Relaxed structures: Ta3WSe8

One point defect at a time was put into Ta3WSe8: Se vacancy (site 4 of 8); Se vacancy (site 8 of 8). The perfect cell has 36 atoms. Its lattice was held, and the atoms relaxed.

Ta3WSe8 (Cm), relaxed in rVV10:
{"group": "Cm", "cell": {"a": 13.125, "b": 3.46, "c": 12.003, "beta": 98.72}, "sites": [["Se", "2a", 0.128, 0.5, 0.1103], ["Se", "2a", 0.1297, 0, 0.3643], ["Se", "2a", 0.1297, 0.5, 0.6152], ["Se", "2a", 0.1331, 0, 0.8567], ["Se", "2a", 0.3677, 0.5, 0.8131], ["Se", "2a", 0.3684, 0.5, 0.3206], ["Se", "2a", 0.3686, 0, 0.5731], ["Se", "2a", 0.3725, 0, 0.0669], ["Ta", "2a", 0.0005, 0, 0.9939], ["Ta", "2a", 0.4988, 0.5, 0.5126], ["Ta", "2a", 0.4989, 0, 0.2591], ["W", "2a", 0, 0.5, 0.7591]]}

A neutral Se vacancy (site 4 of 8) in Ta3WSe8 (Cm), 36-atom cell, relaxed in r2SCAN+D3(BJ):
35
Lattice="-6.5094 -5.1148 0.0256 6.5094 -5.1148 -0.0256 -1.7384 0 11.7021" pbc="T T T"
Se -1.81 -8.55 0.775
Se -1.81 -1.679 0.775
Se -1.149 -5.115 0.95
Se 1.476 -8.488 1.281
Se 1.476 -1.742 1.281
Ta -0.472 -8.541 3.001
Ta -0.472 -1.689 3.001
Ta -0.594 -5.115 3.418
Se 4.245 -5.115 3.708
Se -2.336 -6.889 3.786
Se -2.336 -3.341 3.786
Se 1.051 -6.84 4.235
Se 1.051 -3.39 4.235
Se -5.477 -5.115 4.253
Ta 5.599 -5.115 5.928
Ta -0.927 -6.771 5.993
Ta -0.927 -3.459 5.993
Se -2.679 -8.526 6.72
Se -2.729 -5.115 6.744
Se -2.679 -1.703 6.72
Se 0.569 -8.517 7.175
Se 0.59 -5.115 7.213
Se 0.569 -1.713 7.175
W -1.325 -8.524 8.889
W -1.34 -5.115 8.896
W -1.325 -1.706 8.889
Se -3.177 -6.834 9.481
Se 3.399 -5.115 9.49
Se -3.177 -3.395 9.481
Se 0.251 -6.806 10.009
Se -6.292 -5.115 10.029
Se 0.251 -3.424 10.009
Ta -1.739 -7.023 11.487
Ta -1.739 -3.207 11.487
Ta -8.228 -5.115 11.659

A neutral Se vacancy (site 4 of 8) in Ta3WSe8 (Cm), 36-atom cell, relaxed in rVV10:
35
Lattice="-6.5625 -5.1896 0.0316 6.5625 -5.1896 -0.0316 -1.7627 0 11.8729" pbc="T T T"
Se -1.858 -8.681 0.79
Se -1.858 -1.698 0.79
Se -1.119 -5.19 0.957
Se 1.514 -8.616 1.306
Se 1.514 -1.763 1.306
Ta -0.476 -8.663 3.04
Ta -0.476 -1.716 3.04
Ta -0.587 -5.19 3.472
Se -2.372 -6.984 3.832
Se 4.258 -5.19 3.754
Se -2.372 -3.395 3.832
Se 1.082 -6.942 4.295
Se -5.507 -5.19 4.323
Se 1.082 -3.437 4.295
Ta 5.637 -5.19 6.007
Ta -0.94 -6.866 6.076
Ta -0.94 -3.514 6.076
Se -2.727 -8.65 6.814
Se -2.782 -5.19 6.83
Se -2.727 -1.729 6.814
Se 0.583 -8.641 7.281
Se 0.61 -5.19 7.314
Se 0.583 -1.738 7.281
W -1.348 -8.651 9.023
W -1.364 -5.19 9.015
W -1.348 -1.728 9.023
Se -3.234 -6.93 9.62
Se 3.394 -5.19 9.625
Se -3.234 -3.449 9.62
Se 0.256 -6.897 10.166
Se -6.332 -5.19 10.188
Se 0.256 -3.482 10.166
Ta -1.77 -7.159 11.663
Ta -1.77 -3.22 11.663
Ta -8.306 -5.19 11.838

A neutral Se vacancy (site 8 of 8) in Ta3WSe8 (Cm), 36-atom cell, relaxed in r2SCAN+D3(BJ):
35
Lattice="-6.5094 -5.1148 0.0256 6.5094 -5.1148 -0.0256 -1.7384 0 11.7021" pbc="T T T"
Ta -0.033 -3.384 0.079
Ta -0.033 -0.026 0.079
Se -1.875 -8.508 0.728
Se -1.875 -5.132 0.728
Se -1.854 -1.705 0.755
Se 1.507 -8.486 1.279
Se 1.507 -5.153 1.279
Se 1.508 -1.705 1.27
Ta -0.477 -8.904 2.788
Ta -0.477 -4.736 2.788
Ta -0.462 -1.705 2.922
Se 4.173 -5.161 3.747
Se -2.337 -3.364 3.773
Se -1.398 -6.82 3.878
Se -5.441 -5.107 4.297
Se 1.069 -3.418 4.272
Ta -0.917 -3.374 5.984
Ta -0.917 -0.035 5.984
Ta -1.002 -6.82 6.361
Se -2.765 -8.576 6.706
Se -2.765 -5.064 6.706
Se -2.721 -1.705 6.703
Se 0.634 -8.554 7.171
Se 0.634 -5.086 7.171
Se 0.608 -1.705 7.186
W -1.333 -8.51 8.842
W -1.333 -5.13 8.842
W -1.329 -1.705 8.816
Se -3.118 -6.82 9.537
Se 3.428 -5.12 9.533
Se -3.082 -3.405 9.558
Se 0.168 -6.82 10.028
Se 0.138 -3.408 10.033
Se -6.372 -5.117 10.059
Ta -1.766 -6.82 11.692

A neutral Se vacancy (site 8 of 8) in Ta3WSe8 (Cm), 36-atom cell, relaxed in rVV10:
35
Lattice="-6.5625 -5.1896 0.0316 6.5625 -5.1896 -0.0316 -1.7627 0 11.8729" pbc="T T T"
Ta -0.032 -6.919 0.001
Ta -0.033 -3.432 0.082
Ta -0.033 -0.028 0.082
Se -1.913 -8.634 0.741
Se -1.913 -5.205 0.741
Se -1.889 -1.73 0.763
Se 1.533 -8.609 1.307
Se 1.533 -5.23 1.307
Se 1.542 -1.73 1.29
Ta -0.487 -9.048 2.832
Ta -0.487 -4.791 2.832
Ta -0.468 -1.73 2.957
Se 4.175 -5.238 3.796
Se -2.388 -3.412 3.828
Se -1.389 -6.919 3.934
Se 1.097 -3.469 4.335
Se -5.466 -5.181 4.367
Ta -0.931 -3.434 6.067
Ta -0.931 -0.025 6.067
Ta -1.012 -6.919 6.455
Se -2.814 -8.697 6.798
Se -2.814 -5.142 6.798
Se -2.764 -1.73 6.795
Se 0.657 -8.676 7.271
Se 0.657 -5.163 7.271
Se 0.621 -1.73 7.286
W -1.348 -1.73 8.945
W -1.351 -8.633 8.967
W -1.351 -5.206 8.967
Se -3.169 -6.919 9.68
Se 3.43 -5.192 9.666
Se -3.133 -3.457 9.698
Se 0.176 -6.919 10.181
Se -6.414 -5.189 10.213
Se 0.149 -3.46 10.181
